Relaxed surfaces of B3AsO6 (C2)

Miller indices refer to the conventional cell with roughly a = 7.0 Å, b = 4.9 Å, c = 6.2 Å, beta = 105.8°. A slab's termination, or an adsorbate's site, needn't be the most stable one. Unless it was free, the lattice is the bulk crystal's, which may come from another functional.

A (111) slab (4 As, 12 B and 24 O atoms), relaxed in r2SCAN+rVV10 with the first 18 atoms held:
40
Lattice="4.295 0 0 1.4166 7.8162 0 0 0 25.4457" pbc="T T F"
B 2.908 5.243 10.66
O 1.502 5.429 10.867
O 3.678 6.5 10.968
B 5.07 6.541 11.009
B 4.175 3.149 11.268
O 5.542 7.798 11.292
As 1.451 0.648 11.487
O 3.358 4.18 11.509
O 4.662 2.361 12.309
O 1.755 0.106 13.137
B 4.398 2.669 13.759
O 2.993 2.856 13.965
O 0.873 3.926 14.066
B 2.265 3.968 14.107
B 1.37 0.576 14.367
O 2.737 5.224 14.391
O 0.554 1.606 14.607
As 4.359 5.891 14.585
O 3.672 5.179 7.078
O 1.185 1.265 7.561
B 2.549 1.446 7.725
O 3.325 0.334 7.833
O 2.959 2.727 7.775
B 0.388 0.193 7.85
B 3.037 5.727 8.081
As 4.379 3.657 8.304
O 2.248 6.811 8.28
O 3.195 4.911 9.258
O 4.493 2.693 10.03
O 3.276 7.59 15.419
O 4.598 5.281 16.305
B 1.618 0.151 16.896
O 0.211 0.347 17.079
O 2.372 1.358 17.172
B 3.729 1.429 17.195
As 1.228 3.779 17.371
O 4.158 2.751 17.462
B 4.26 5.855 17.59
O 3.452 6.868 17.753
O 4.826 5.002 18.513

A (11-1) slab (3 As, 9 B and 18 O atoms), relaxed in r2SCAN+rVV10 with the first 10 atoms held:
30
Lattice="4.295 0 0 0.1032 6.7476 0 0 0 23.6907" pbc="T T F"
As 1.451 3.861 10.529
O 0.451 0.359 10.884
O 4.125 3.419 11.065
O 1.755 5.163 11.681
B 1.37 6.478 11.735
O 2.261 2.607 12.129
B 3.653 2.662 12.107
O 1.755 0.374 12.871
O 0.085 2.091 13.072
B 1.491 1.828 13.161
As 3.847 2.673 6.879
O 3.212 4.433 7.339
O 2.538 1.656 7.39
O 0.384 3.117 8.413
B 4.112 4.384 8.37
O 0.791 0.6 8.462
B 2.122 0.844 8.45
O 0.258 5.231 9.349
O 2.921 0.326 9.408
B 0.014 0.009 9.507
As 2.928 5.833 13.981
O 1.945 2.165 14.472
O 1.408 5.272 14.701
O 3.251 0.273 15.173
B 2.85 1.573 15.279
B 1.01 4.589 15.814
O 3.944 4.579 16.01
O 3.418 2.282 16.309
B 3.081 3.593 16.388
O 1.806 3.973 16.716

A (20-1) slab (8 As, 24 B and 48 O atoms), relaxed in r2SCAN+rVV10:
80
Lattice="4.908 0 0 0 12.5727 0 0 0 27.4552" pbc="T T F"
O 0.938 1.078 6.847
O 0.79 11.274 6.933
B 0.272 12.496 7.216
O 0.399 8.706 7.539
O 2.467 2.696 7.608
B 1.692 1.585 7.862
O 4.051 0.079 8.01
O 1.274 6.55 8.189
B 0.29 7.554 8.268
As 1.149 10.144 8.288
As 3.482 3.571 8.713
O 1.588 1.018 9.097
O 4.189 7.364 9.177
B 4.036 11.933 9.183
B 1.505 5.79 9.29
O 2.238 4.638 9.363
O 4.733 10.781 9.365
B 2.418 0.97 10.245
O 3.333 2.316 10.193
O 3.326 12.408 10.263
O 0.88 6.123 10.495
B 4.804 7.407 10.46
O 0.815 8.519 10.499
O 4.767 3.878 11.065
O 2.423 9.993 11.204
B 4.137 2.696 11.307
O 1.652 1.069 11.442
O 3.891 7.33 11.541
B 1.615 8.917 11.514
As 1.104 4.814 11.955
As 3.623 10.851 12.111
O 4.125 1.954 12.402
B 1.753 0.449 12.627
B 4.076 6.774 12.75
O 1.528 8.357 12.739
O 0.03 5.729 13.011
O 2.544 11.962 12.973
B 4.886 2.042 13.622
O 0.861 3.235 13.623
O 0.917 0.825 13.691
O 3.315 7.166 13.832
B 2.432 8.358 13.833
O 3.371 9.575 13.764
O 2.484 4.671 14.444
O 0.09 11.011 14.482
O 3.982 2.043 14.717
B 1.622 3.626 14.705
B 4.207 9.951 14.828
O 1.671 8.446 15.053
As 1.169 12.122 15.344
As 3.558 5.586 15.5
B 4.069 1.483 15.941
O 1.437 3.07 15.915
O 4.106 9.331 16.014
B 1.683 7.704 16.148
O 4.877 0.407 16.251
O 2.313 6.522 16.39
O 3.269 1.881 16.957
B 2.35 2.993 16.995
O 3.334 4.277 16.96
B 4.872 9.43 17.21
O 0.872 10.565 17.192
O 0.879 8.085 17.262
O 4.692 5.762 18.092
O 2.279 12.192 18.09
B 3.959 4.61 18.165
O 1.735 3.036 18.278
B 1.582 11.04 18.272
O 4.042 9.382 18.359
As 1.028 6.829 18.742
As 3.603 0.256 19.167
B 2.744 2.846 19.187
O 3.728 3.85 19.266
O 1.597 10.321 19.445
B 4.146 8.815 19.593
O 0.013 7.704 19.847
O 2.853 1.694 19.916
B 2.726 10.477 20.239
O 3.244 11.699 20.522
O 3.392 9.322 20.608

A (211) slab (10 As, 30 B and 60 O atoms), relaxed in r2SCAN+rVV10 with the first 35 atoms held:
100
Lattice="7.9436 0 0 3.3793 11.1901 0 0 0 25.7566" pbc="T T F"
O 7.526 0.097 10.74
O 6.46 6.931 10.789
B 8.678 9.114 10.761
O 7.304 9.542 11.204
As 5.515 8.296 11.385
B 7.015 10.839 11.621
O 4.6 0.567 11.738
O 4.023 6.75 11.795
O 9.644 9.488 11.752
B 10.512 10.503 11.794
B 4.533 1.985 11.931
O 6.76 4.158 11.911
O 5.694 10.992 11.96
O 3.158 2.413 12.375
As 1.37 1.167 12.555
B 2.869 3.71 12.791
O 5.498 2.358 12.922
O 3.834 4.628 12.908
B 6.367 3.373 12.964
O 11.2 10.811 12.965
O 1.549 3.863 13.13
B 3.767 6.046 13.101
O 5.995 8.219 13.081
O 2.393 6.473 13.545
As 8.547 5.228 13.726
B 10.047 7.771 13.961
O 7.055 3.682 14.136
O 4.732 6.419 14.092
B 5.601 7.434 14.135
O 3.068 8.689 14.078
O 1.849 1.09 14.251
O 8.727 7.924 14.3
B 10.944 10.107 14.272
O 9.57 10.534 14.715
As 7.781 9.289 14.896
O 4.014 5.921 6.977
B 5.211 6.173 7.195
O 9.041 10.409 7.276
O 6.398 6.636 7.393
B 6.467 8.043 7.701
O 5.25 8.645 7.704
As 2.685 7.087 8.014
O 7.664 8.515 7.975
B 8.482 9.632 8.139
B 4.814 9.879 8.202
O 9.624 5.782 8.347
O 5.776 10.817 8.393
O 4.785 3.4 8.481
O 3.5 9.96 8.471
B 2.278 0.941 8.795
O 1.024 1.494 8.811
As 6.88 0.052 8.959
O 3.402 1.514 9.232
B 4.261 2.577 9.34
B 8.575 2.756 9.291
O 1.576 3.679 9.41
O 3.683 7.131 9.507
O 8.962 9.836 9.484
O 7.252 2.847 9.594
B 9.428 5.079 9.64
As 6.136 4.122 10.147
O 8.095 5.486 10.095
B 7.793 6.75 10.479
O 8.736 7.711 10.538
B 3.338 6.404 10.634
O 4.829 2.71 10.669
O 2.456 5.414 10.665
B 5.953 0.647 15.126
O 6.94 1.549 15.241
B 1.404 0.343 15.304
O 6.287 7.738 15.331
O 3.96 10.484 15.28
B 6.934 2.959 15.427
O 9.095 5.206 15.416
O 4.648 0.841 15.517
As 3.777 2.297 15.923
O 5.522 3.358 16.05
O 7.915 3.351 16.404
B 8.729 4.41 16.443
O 2.035 0.755 16.462
B 5.253 4.667 16.45
O 6.177 5.604 16.471
O 8.155 9.269 16.602
B 6.066 7.049 16.666
O 3.9 4.735 16.855
O 4.683 7.332 17.087
B 4.179 8.536 17.443
O 2.813 8.632 17.377
O 1.447 4.793 17.649
B 2.504 1.024 17.727
O 3.568 1.904 17.708
O 7.026 7.454 17.671
B 7.879 8.479 17.717
As 2.905 5.689 17.887
O 4.981 9.539 17.928
As 9.866 10.058 18.054
B 4.488 10.562 18.709
O 1.922 0.49 18.834
O 8.658 8.887 18.799
O 3.242 10.469 19.271

A (11-2) slab (5 As, 15 B and 30 O atoms), relaxed in r2SCAN+rVV10 with the first 18 atoms held:
50
Lattice="4.295 0 0 1.5939 9.2963 0 0 0 26.1277" pbc="T T F"
O 2.993 6.433 10.894
O 4.559 2.504 11.03
O 2.634 0.658 11.136
B 4.398 6.224 11.079
O 4.662 4.771 11.372
O 4.849 7.062 12.151
O 0.77 0.32 12.43
B 2.162 0.362 12.389
As 1.451 3.931 13.076
B 1.37 6.811 13.178
O 2.889 0.208 13.5
O 1.755 5.576 13.636
B 0 0 13.684
O 4.125 3.73 13.741
O 1.858 7.843 13.977
O 0.451 0.838 14.756
O 2.261 3.392 15.036
B 3.653 3.434 14.994
O 4.252 2.931 7.094
O 1.609 1.207 7.268
B 1.231 2.574 7.357
O 2.092 3.497 7.821
As 4.458 7.027 7.998
B 2.622 0.771 8.056
O 4.631 8.746 8.133
B 3.396 3.113 8.222
O 2.778 6.94 8.539
O 3.285 1.663 8.862
O 3.864 4.019 9.261
B 2.299 6.641 9.786
O 5.178 6.637 9.79
As 4.286 0.833 10.535
B 4.331 3.742 10.485
As 2.935 7.045 15.716
B 1.268 0.619 15.807
O 4.384 3.327 16.1
O 3.308 8.659 16.179
B 1.479 3.039 16.355
O 1.311 6.872 16.409
O 1.719 1.623 16.585
O 1.975 3.838 17.415
O 3.766 6.554 17.746
B 5.157 6.57 17.669
As 3.006 0.649 18.524
B 2.757 3.556 18.512
B 2.907 5.853 18.62
O 1.631 6.342 18.742
O 3.059 2.363 19.041
O 3.286 4.685 19.146
O 1.73 0.019 19.296

A (001) slab (6 As, 18 B and 36 O atoms), relaxed in r2SCAN+rVV10:
60
Lattice="4.908 0 0 0 7.0497 0 0 0 31.9185" pbc="T T F"
As 0.996 1.288 7.179
O 0.948 3.132 7.191
O 4.305 0.601 7.422
B 1.358 3.216 8.515
O 3.23 5.845 8.574
B 3.916 6.996 8.625
O 1.273 1.805 8.964
O 1.774 4.14 9.331
B 2.552 5.303 9.744
O 4.217 0.521 9.807
B 0.137 1.615 10.068
O 4.321 2.831 10.094
O 1.645 6.301 10.291
O 3.488 4.913 10.885
B 4.287 3.812 11.016
O 0.973 1.33 11.242
B 1.748 0.146 11.26
O 0.1 3.745 12.201
O 2.476 0.102 12.419
As 1.191 2.543 12.905
As 3.709 6.058 13.015
O 4.885 1.43 13.558
O 2.628 4.817 13.642
B 1.777 4.825 14.725
O 3.498 0.129 14.822
B 4.234 1.319 14.752
O 0.929 3.727 14.771
O 1.673 5.798 15.635
O 4.184 2.229 15.729
B 0.08 3.396 15.956
B 2.534 6.891 15.962
O 1.73 1.009 16.189
O 4.127 4.489 16.283
O 1.044 3.109 17.096
O 3.383 6.561 17.148
B 1.78 1.919 17.167
B 4.231 5.463 17.193
O 0.174 5.471 18.276
O 2.431 1.808 18.36
As 1.255 4.23 18.903
As 3.645 0.695 19.013
O 0.022 3.136 19.499
O 2.554 6.542 19.717
O 3.427 1.908 20.676
B 4.202 3.092 20.659
B 1.833 6.476 20.902
O 1.034 5.375 21.033
O 4.099 3.987 21.627
O 1.867 0.407 21.824
B 2.591 1.623 21.851
O 1.763 2.717 22.112
B 0.098 4.985 22.174
O 4.228 6.148 22.588
O 3.727 1.433 22.955
B 1.462 3.292 23.293
O 0.776 4.443 23.345
B 3.812 0.022 23.403
O 1.851 2.637 24.497
O 3.402 0.106 24.727
As 3.45 1.95 24.739

A (211) slab (10 As, 30 B and 60 O atoms), relaxed in r2SCAN+rVV10 with the first 42 atoms held:
100
Lattice="7.9436 0 0 3.3793 11.1901 0 0 0 27.3434" pbc="T T F"
O 7.226 2.87 11.206
O 3.728 7.226 11.157
O 8.07 5.481 11.621
As 6.281 4.235 11.802
B 7.781 6.779 12.037
O 4.789 2.689 12.212
O 2.466 5.427 12.168
B 3.334 6.442 12.211
O 8.745 7.696 12.154
O 7.526 0.097 12.327
B 8.678 9.114 12.348
O 6.46 6.931 12.376
O 7.304 9.542 12.791
As 5.515 8.296 12.972
B 7.015 10.839 13.208
O 4.6 0.567 13.324
O 9.644 9.488 13.339
O 4.023 6.75 13.382
B 10.512 10.503 13.381
B 4.533 1.985 13.518
O 6.76 4.158 13.497
O 5.694 10.992 13.547
O 3.158 2.413 13.961
As 1.37 1.167 14.142
B 2.869 3.71 14.378
O 5.498 2.358 14.509
O 3.834 4.628 14.495
B 6.367 3.373 14.551
O 11.2 10.811 14.552
O 1.549 3.863 14.717
B 3.767 6.046 14.688
O 5.995 8.219 14.668
O 2.393 6.473 15.132
As 8.547 5.228 15.313
B 10.047 7.771 15.548
O 7.055 3.682 15.722
O 4.732 6.419 15.679
B 5.601 7.434 15.721
O 3.068 8.689 15.665
O 1.849 1.09 15.838
O 8.727 7.924 15.887
B 10.944 10.107 15.858
O 7.281 2.956 7.148
B 6.57 1.832 7.561
O 5.173 1.96 7.662
O 9.708 6.411 7.706
B 7.158 4.09 7.856
O 7.208 0.749 7.964
O 5.801 4.55 8.085
As 4.209 3.281 8.236
O 8.145 4.698 8.484
B 9.134 5.655 8.579
B 5.415 5.848 8.571
O 6.385 6.762 8.609
O 4.134 5.869 8.917
O 8.761 10.288 8.85
O 5.124 8.691 8.992
B 6.323 8.055 9.099
As 2.966 7.202 9.45
B 4.677 9.913 9.49
O 3.349 10.036 9.522
As 6.677 0.122 9.659
O 7.423 8.492 9.708
O 4.545 3.11 9.944
O 9.685 5.81 9.912
B 8.308 9.523 9.876
O 5.64 10.791 9.897
O 0.953 1.529 10.286
B 2.125 0.862 10.393
B 8.541 2.742 10.854
O 1.557 3.674 10.95
O 3.241 1.376 10.989
B 4.13 2.379 11.05
O 8.903 9.758 11.063
B 9.434 5.069 11.213
O 9.528 10.57 16.313
As 7.947 9.348 16.574
B 5.842 0.668 16.787
B 1.42 0.337 16.889
O 6.724 1.632 16.895
O 6.314 7.63 16.92
O 3.928 10.52 16.882
O 8.923 5.145 17.022
B 6.644 3.083 17.05
O 4.497 0.703 17.204
O 5.26 3.519 17.364
B 4.834 4.725 17.842
B 6.496 6.748 17.984
O 2.067 0.721 18.096
O 7.554 3.46 18.077
B 8.526 4.372 18.097
O 3.485 4.857 18.08
As 3.502 1.689 18.225
O 5.687 5.714 18.245
O 8.526 9.009 18.216
B 8.7 7.682 18.586
O 7.581 6.909 18.795
O 9.957 7.189 18.759
O 9.201 4.563 19.293
As 2.639 5.638 19.461

A (311) slab (7 As, 21 B and 42 O atoms), relaxed in r2SCAN+rVV10 with the first 25 atoms held:
70
Lattice="7.9436 0 0 4.1452 7.2246 0 0 0 26.6843" pbc="T T F"
B 4.533 0.822 11.25
O 6.76 2.969 11.581
As 5.515 7.138 11.733
O 3.158 1.172 11.756
O 4.023 5.546 11.887
O 5.498 1.029 12.288
B 2.869 2.385 12.378
B 6.367 2.024 12.494
O 3.834 3.271 12.641
O 1.549 2.48 12.737
B 3.767 4.639 13.062
O 5.995 6.787 13.394
As 8.547 3.731 13.546
O 10.336 4.989 13.569
O 7.055 2.139 13.7
O 4.732 4.847 14.1
B 10.047 6.202 14.19
B 5.601 5.842 14.307
O 8.727 6.298 14.549
O 11.011 7.089 14.454
B 6.799 1.232 14.875
O 9.027 3.38 15.206
As 3.636 0.324 15.358
O 5.425 1.582 15.381
O 6.289 5.956 15.512
O 4.026 5.462 7.035
B 5.223 5.69 7.284
O 6.415 6.111 7.538
O 4.821 2.69 7.99
B 2.312 0.233 8.076
O 1.075 0.779 8.181
As 10.631 6.475 8.208
O 9.624 5.13 8.332
O 3.502 0.678 8.419
B 4.309 1.778 8.741
B 8.596 1.966 8.816
O 9.523 2.884 9.047
O 7.272 1.983 9.13
B 9.426 4.238 9.494
O 3.663 6.29 9.7
As 6.167 3.201 9.847
O 8.085 4.57 10.005
O 4.819 1.736 10.098
O 10.391 4.403 10.564
B 7.788 5.768 10.574
B 3.326 5.391 10.691
O 8.739 6.687 10.821
O 6.445 5.944 10.859
O 7.763 1.439 15.908
B 5.182 2.801 16
B 8.537 2.504 16.139
O 6.163 3.681 16.289
O 3.871 2.936 16.38
B 6.15 5.043 16.711
As 3.005 4.365 16.919
O 4.064 0.045 17.03
O 4.701 5.349 17.312
O 9.004 2.717 17.406
O 7.087 5.301 17.76
O 10.883 6.747 17.758
B 4.275 6.542 17.908
B 7.947 6.311 18.001
O 0.962 0.116 18.609
B 1.696 2.886 18.605
O 2.768 3.751 18.616
As 5.733 0.691 18.697
O 8.724 6.524 19.133
B 8.362 1.101 19.439
O 9.171 2.192 19.686
O 7.083 0.967 19.915

A (132) slab (8 As, 24 B and 48 O atoms), relaxed in r2SCAN+rVV10 with the first 30 atoms held:
80
Lattice="8.3294 0 0 -2.4309 9.1133 0 0 0 25.7605" pbc="T T F"
B -1.513 5.968 11.054
As 1.377 6.616 11.051
O 5.906 1.946 11.2
O 3.753 4.214 11.261
O 5.568 5.664 11.419
B 2.459 3.981 11.496
O 1.443 4.903 11.464
O 2.017 2.726 11.906
B 2.93 1.533 12.01
O -0.605 6.496 11.969
B 5.332 2.178 12.424
As -0.107 2.826 12.421
O 2.269 0.423 12.631
O 1.991 7.269 12.57
O -0.041 1.112 12.834
O 4.083 1.874 12.789
B 0.974 0.191 12.866
O 6.241 2.705 13.339
O -1.898 8.049 13.276
B -0.985 6.856 13.38
B 1.417 7.501 13.794
As 4.307 8.149 13.792
O 0.507 3.479 13.941
O 6.684 5.746 14.001
B 5.389 5.514 14.236
O 4.373 6.435 14.204
O 0.168 7.197 14.16
O 4.947 4.258 14.647
O 2.325 8.029 14.709
B 5.86 3.066 14.751
O 0.079 7.114 6.82
As 1.276 8.472 6.999
O 4.788 4.186 7.103
B 1.021 6.273 7.408
O 0.824 4.939 7.546
O 2.123 7.035 7.78
B 1.525 3.932 8.177
B 4.084 4.368 8.176
As 6.476 5.072 8.288
O 3.033 0.241 8.363
O 0.883 2.762 8.498
O 2.806 4.017 8.526
B -0.43 2.5 8.74
O 6.866 3.346 8.694
O 7.556 1.178 9.07
O 4.841 4.953 9.252
B 8.271 0.125 9.6
B 2.502 0.528 9.592
As 5.168 1.346 9.754
O -1.007 5.727 9.789
O 1.244 0.23 9.932
O 5.228 8.051 9.854
B 3.913 7.784 10.144
O 2.926 8.719 10.072
O 3.334 1.146 10.515
O 3.525 6.523 10.504
B 4.426 5.331 10.693
B -0.092 3.751 15.147
O 5.191 1.965 15.337
O 4.882 8.853 15.257
O 2.866 2.649 15.426
O 7.026 3.387 15.522
B 3.895 1.691 15.599
O 3.505 0.478 16.031
As 2.91 4.248 16.123
O 0.738 4.404 16.066
B 1.929 8.424 16.19
B 4.35 9.035 16.567
O 1.229 7.306 16.742
As 1.034 0.543 16.832
O 3.119 8.678 16.913
B 0 7.145 17.263
B 0.236 4.684 17.419
O 7.676 0.429 17.457
O -0.963 8.078 17.51
O -0.345 5.848 17.679
O 2.764 3.705 17.785
B 1.627 2.923 18.122
O 1.655 1.584 18.182
O 0.476 3.678 18.289

A (312) slab (8 As, 24 B and 48 O atoms), relaxed in r2SCAN+rVV10 with the first 29 atoms held:
80
Lattice="8.3294 0 0 0.0382 8.1622 0 0 0 26.2027" pbc="T T F"
O 2.089 0.728 11.048
O 6.925 6.003 11.134
O 4.867 4.185 11.53
B 1.551 4.938 11.546
O 2.8 5.409 11.613
O 7.822 0.559 12.013
As 6.99 4.456 11.979
O 3.13 2.649 12.051
B 4.425 2.978 12.069
B 2.469 1.409 12.336
O 0.643 5.162 12.578
O 5.441 2.274 12.664
O 3.383 0.456 13.06
B 0.067 1.21 13.076
O 1.316 1.68 13.143
As 5.506 0.728 13.509
O 6.376 4.993 13.543
O 1.684 7.082 13.581
B 2.979 7.412 13.599
B 1.023 5.843 13.866
O 7.488 1.433 14.108
O 3.995 6.708 14.194
O 1.937 4.889 14.59
B 6.95 5.643 14.606
O 8.199 6.114 14.673
As 4.06 5.161 15.04
O 4.892 1.264 15.073
O 0.2 3.353 15.111
B 1.495 3.683 15.129
O 1.139 7.328 7.115
O 3.806 0.662 7.287
O 3.513 3.68 7.489
As 2.971 7.243 7.531
O 7.54 5.938 7.566
B 0.572 6.151 7.556
B 6.779 4.85 7.932
O 1.463 5.214 8.013
O 5.677 1.905 8.136
O 7.34 3.62 8.157
O 5.453 5.06 8.166
B 4.441 1.325 8.308
B 4.259 4.396 8.295
B 6.817 2.428 8.648
As 1.878 3.728 8.849
O 2.554 7.568 9.224
O 3.559 4.572 9.542
O 3.859 1.383 9.571
O 7.607 1.892 9.641
B 2.856 0.511 9.949
As 7.935 0.243 10.212
O 6.226 7.993 10.161
O 1.029 4.303 10.472
B 5.885 6.764 10.63
O 4.605 6.418 10.654
B 3.935 5.188 10.824
B 7.833 2.169 15.292
O 2.46 2.838 15.657
O 6.009 5.889 15.664
As 2.273 1.138 16.033
B 5.531 1.948 16.028
O 6.733 2.463 16.101
O 0.402 1.134 16.184
O 3.415 5.382 16.679
O 6.909 7.906 16.671
B 8.228 8.057 16.689
B 6.112 6.702 16.942
O 4.847 2.36 17.242
O 0.892 7.263 17.194
O 4.802 7.148 17.442
B 3.713 6.357 17.588
O 2.599 1.509 17.861
O 6.726 5.895 17.972
B 3.719 2.12 18.152
B 7.373 4.775 18.283
O 0.412 4.768 18.446
B 5.427 3.049 18.452
O 6.587 3.626 18.612
O 2.838 6.437 18.672
As 1.071 6.474 18.802
O 4.315 2.763 19.238

A (312) slab (12 As, 36 B and 72 O atoms), relaxed in r2SCAN+rVV10 with the first 29 atoms held:
120
Lattice="8.3294 0 0 0.0382 8.1622 0 0 0 32.3229" pbc="T T F"
O 7.488 1.433 14.108
O 3.995 6.708 14.194
O 1.937 4.889 14.59
B 6.95 5.643 14.606
O 8.199 6.114 14.673
As 4.06 5.161 15.04
O 4.892 1.264 15.073
O 0.2 3.353 15.111
B 1.495 3.683 15.129
B 7.868 2.114 15.396
O 6.042 5.867 15.639
O 2.51 2.979 15.724
O 0.453 1.161 16.12
B 5.466 1.915 16.136
O 6.715 2.385 16.203
As 2.576 1.432 16.57
O 3.446 5.698 16.604
O 7.083 7.787 16.641
B 0.049 8.117 16.659
B 6.422 6.548 16.926
O 4.558 2.138 17.169
O 1.064 7.413 17.255
O 7.336 5.594 17.65
B 4.02 6.348 17.666
O 5.269 6.819 17.733
O 1.962 1.969 18.134
As 1.13 5.866 18.1
O 5.599 4.058 18.171
B 6.894 4.388 18.19
O 1.209 7.441 7.216
O 3.769 0.819 7.308
B 0.654 6.238 7.604
As 3.039 7.364 7.571
O 3.684 3.828 7.658
O 7.623 6.057 7.696
O 1.549 5.237 7.884
O 5.712 1.972 8.099
O 7.363 3.704 8.13
B 6.86 4.97 8.055
B 4.464 1.453 8.316
O 5.568 5.229 8.432
B 4.362 4.587 8.496
B 6.848 2.502 8.611
As 2.003 3.85 8.857
O 2.689 7.636 9.295
O 3.914 1.508 9.596
O 7.633 1.941 9.584
O 3.57 4.816 9.661
B 2.939 0.611 9.993
O 6.238 7.983 10.122
As 7.931 0.298 10.195
O 1.064 4.527 10.404
B 5.92 6.788 10.695
B 3.964 5.281 11.025
O 4.641 6.523 10.974
O 2.163 0.836 11.087
O 6.984 5.972 11.057
B 1.562 5.028 11.538
O 4.9 4.206 11.558
O 2.817 5.407 11.849
O 7.736 0.702 11.953
As 7.078 4.476 11.958
B 4.437 3.024 12.093
O 3.141 2.732 12.175
B 2.454 1.486 12.314
O 5.447 2.249 12.627
O 0.62 5.211 12.59
B 0.038 1.261 13.016
O 3.397 0.484 13.11
O 1.3 1.7 13.15
As 5.461 0.708 13.433
O 6.385 5.008 13.549
O 1.679 7.117 13.646
B 2.976 7.43 13.593
B 1.013 5.871 13.843
B 4.916 2.834 18.38
O 3.12 6.574 18.729
O 7.875 3.67 18.845
O 5.9 1.832 19.19
B 2.552 2.587 19.17
O 3.819 3.036 19.277
As 7.825 2.087 19.568
O 4.127 0.334 19.699
B 5.42 0.631 19.744
O 0.531 6.463 19.692
B 3.493 7.259 19.974
O 1.683 2.806 20.231
O 6.426 8.151 20.479
O 4.475 6.302 20.701
B 1.104 7.107 20.751
O 2.37 7.541 20.835
O 2.726 4.796 21.08
B 4.025 5.079 21.132
As 6.591 6.499 21.075
O 7.305 2.674 21.26
B 1.986 3.641 21.332
O 4.965 4.22 21.674
O 0.172 7.328 21.784
B 8.026 3.375 22.132
O 0.862 3.991 22.095
As 4.734 2.555 22.178
O 2.861 2.637 22.351
O 0.989 1.222 22.795
B 2.309 1.397 22.835
O 6.062 6.602 22.779
B 0.246 8.157 23.053
O 3.302 0.591 23.329
O 7.398 3.735 23.397
O 7.202 0.385 23.5
B 6.217 7.672 23.629
O 5.078 3.026 23.962
O 0.869 7.371 24.098
B 6.21 3.617 24.251
B 1.516 6.239 24.372
O 2.886 6.216 24.495
B 7.916 4.522 24.552
O 0.755 5.085 24.698
O 5.303 7.767 24.674
As 3.563 7.887 24.891
O 6.77 4.325 25.316

A (311) slab (7 As, 21 B and 42 O atoms), relaxed in r2SCAN+rVV10 with the first 29 atoms held:
70
Lattice="7.9436 0 0 4.1452 7.2246 0 0 0 28.5112" pbc="T T F"
B 9.444 4.229 11.871
O 3.728 6.376 12.203
As 6.281 3.32 12.354
O 8.07 4.579 12.378
O 4.789 1.728 12.508
O 10.41 4.436 12.909
B 7.781 5.792 12.999
B 3.334 5.431 13.115
O 8.745 6.678 13.263
O 6.46 5.887 13.358
B 4.533 0.822 13.683
O 6.76 2.969 14.015
O 3.158 1.172 14.19
As 5.515 7.138 14.167
O 4.023 5.546 14.321
O 5.498 1.029 14.722
B 2.869 2.385 14.811
B 6.367 2.024 14.928
O 3.834 3.271 15.075
O 1.549 2.48 15.17
B 3.767 4.639 15.496
O 5.995 6.787 15.828
As 8.547 3.731 15.979
O 10.336 4.989 16.003
O 7.055 2.139 16.134
O 4.732 4.847 16.534
B 10.047 6.202 16.624
B 5.601 5.842 16.74
O 11.011 7.089 16.888
O 7.104 2.7 7.475
B 6.531 1.515 7.949
O 5.144 1.57 8.194
O 7.279 0.486 8.288
B 7.083 3.69 8.388
As 4.165 2.911 8.71
O 9.541 6.017 8.673
O 5.773 4.159 8.765
O 8.144 4.117 9.038
B 5.366 5.391 9.409
O 4.048 5.466 9.429
B 9.059 5.044 9.454
O 6.369 6.178 9.834
As 10.794 6.789 9.862
O 4.349 2.674 10.432
B 2.135 0.172 10.479
O 0.954 0.819 10.501
O 9.66 4.981 10.669
O 3.298 0.597 11.037
B 8.538 1.967 11.205
B 4.076 1.665 11.337
O 7.189 2.141 11.387
O 9.499 2.804 11.565
O 8.712 6.382 16.882
B 6.828 1.236 17.281
O 5.322 1.685 17.747
O 8.961 3.389 17.655
As 3.816 0.422 17.856
O 6.325 5.856 17.96
O 7.697 1.464 18.363
B 4.956 2.873 18.417
B 8.617 2.417 18.564
O 3.635 3.026 18.706
B 6.606 4.835 18.843
O 5.927 3.673 18.886
O 8.668 7.045 19.383
B 8.796 5.688 19.588
O 7.666 4.913 19.693
O 10.041 5.135 19.701
O 9.288 2.435 19.776
As 2.687 3.5 20.178
